Relaxed structures: Fm-3m Pt(111) on P63/mmc Co(0001)

3 cells of Pt(111) on 4 of Co(0001), with [11-2] along [11-20]; the film is strained by +2.3% and +2.3% in the plane and −2.9% along its normal. The learned potential PET-MAD placed the film on the substrate, for up to three pairs of terminations. DFT then relaxed up to 6 Å on each side of the interface, with the rest of the substrate held and the rest of the film rigid, and the same atoms of each slab alone.

The interface (Co24Pt18), relaxed in r2SCAN+rVV10:
42
Lattice="4.9325 0 0 -2.4663 4.2717 0 0 0 38.4" pbc="T T F"
Co 0 1.424 7.574
Co 2.466 1.424 7.574
Co -1.233 3.56 7.574
Co 1.233 3.56 7.574
Co 1.233 0.712 9.575
Co 3.699 0.712 9.575
Co 0 2.848 9.575
Co 2.466 2.848 9.575
Co 0 1.424 11.576
Co 2.466 1.424 11.576
Co -1.233 3.56 11.576
Co 1.233 3.56 11.576
Co 1.243 0.713 13.54
Co 3.699 0.711 13.542
Co 0.005 2.845 13.549
Co 2.473 2.838 13.54
Co -0.01 1.412 15.58
Co 2.457 1.428 15.633
Co -1.26 3.578 15.579
Co 1.243 3.572 15.578
Co -0.011 2.862 17.393
Co 1.219 0.732 17.648
Co 3.696 0.703 17.629
Co 2.472 2.845 17.645
Pt 2.48 1.404 19.786
Pt 0.015 2.822 19.807
Pt 2.477 4.252 19.781
Pt -0.809 1.401 22.044
Pt 1.663 2.829 22.044
Pt -0.808 4.254 22.041
Pt 0.833 1.393 24.257
Pt 3.298 2.818 24.257
Pt 0.832 4.242 24.256
Pt 2.475 1.392 26.451
Pt 0.009 2.816 26.451
Pt 2.475 4.24 26.451
Pt 4.121 1.394 28.633
Pt 1.654 2.818 28.633
Pt -0.812 4.242 28.633
Pt 0.832 1.397 30.855
Pt 3.298 2.821 30.855
Pt 0.832 4.245 30.855

The strained slab of Fm-3m Pt(111) alone (Pt18), relaxed in r2SCAN+rVV10:
18
Lattice="4.9325 0 0 -2.4663 4.2717 0 0 0 24" pbc="T T F"
Pt 2.469 1.374 6.535
Pt 0.003 2.798 6.535
Pt 2.469 4.221 6.535
Pt 4.115 1.377 8.755
Pt 1.649 2.8 8.755
Pt -0.818 4.224 8.755
Pt 0.834 1.389 10.928
Pt 3.3 2.813 10.928
Pt 0.834 4.237 10.928
Pt 2.48 1.392 13.093
Pt 0.013 2.816 13.093
Pt 2.48 4.239 13.093
Pt 4.125 1.394 15.275
Pt 1.659 2.818 15.275
Pt -0.808 4.241 15.275
Pt 0.836 1.397 17.497
Pt 3.303 2.821 17.497
Pt 0.836 4.245 17.497
